Relaxed structures: Fm-3m Ca(100) on P21/m HfTe3(001)

3 cells of Ca(100) on 2 of HfTe3(001), with [011] along [010]; the film is strained by +0.2% and +0.1% in the plane and −0.2% along its normal. The learned potential PET-MAD placed the film on the substrate, for up to three pairs of terminations. DFT then relaxed up to 6 Å on each side of the interface, with the rest of the substrate held and the rest of the film rigid, and the same atoms of each slab alone.

The interface (Ca15Hf8Te24), relaxed in r2SCAN+rVV10:
47
Lattice="3.9303 0 0 0 11.8032 0 0 0 43.2" pbc="T T F"
Te 0.986 0.894 6.609
Te 0.982 3.73 6.639
Te 0.986 6.796 6.609
Te 0.982 9.632 6.639
Hf 2.949 2.304 8.29
Hf 2.949 8.206 8.29
Te 2.948 5.257 9.447
Te 2.948 11.159 9.447
Te 0.983 2.299 10.478
Te 0.983 8.201 10.478
Hf 0.983 5.257 11.626
Hf 0.983 11.158 11.626
Te 2.948 0.747 13.326
Te 2.948 3.837 13.271
Te 2.948 6.649 13.326
Te 2.948 9.739 13.271
Te 0.983 2.324 16.666
Te 0.983 5.136 16.72
Te 0.983 8.226 16.666
Te 0.983 11.037 16.72
Hf 2.948 3.716 18.365
Hf 2.948 9.618 18.365
Te 2.948 0.744 19.537
Te 2.947 6.692 19.537
Te 0.982 3.713 20.503
Te 0.983 9.618 20.604
Hf 0.983 0.729 21.669
Hf 0.982 6.71 21.669
Te 2.947 2.312 23.208
Te 2.946 5.123 23.205
Te 2.948 8.036 23.611
Te 2.95 11.202 23.611
Ca 0.981 1.494 25.477
Ca 0.98 5.934 25.476
Ca 0.983 9.616 25.531
Ca 2.944 3.715 28.276
Ca 2.946 7.664 28.413
Ca 2.946 11.568 28.414
Ca 0.98 1.748 31.12
Ca 0.98 5.682 31.12
Ca 0.98 9.616 31.12
Ca 2.943 3.711 33.876
Ca 2.943 7.645 33.876
Ca 2.943 11.58 33.876
Ca 0.979 1.739 36.555
Ca 0.979 5.673 36.555
Ca 0.979 9.608 36.555

The strained slab of Fm-3m Ca(100) alone (Ca15), relaxed in r2SCAN+rVV10:
15
Lattice="3.9303 0 0 0 11.8032 0 0 0 24" pbc="T T F"
Ca 0.976 1.74 6.565
Ca 0.972 5.673 6.565
Ca 0.989 9.609 6.572
Ca 2.939 3.711 9.248
Ca 2.944 7.644 9.25
Ca 2.945 11.581 9.251
Ca 0.98 1.748 12
Ca 0.98 5.683 12
Ca 0.98 9.617 12
Ca 2.943 3.711 14.756
Ca 2.943 7.646 14.756
Ca 2.943 11.58 14.756
Ca 0.979 1.74 17.435
Ca 0.979 5.674 17.435
Ca 0.979 9.608 17.435
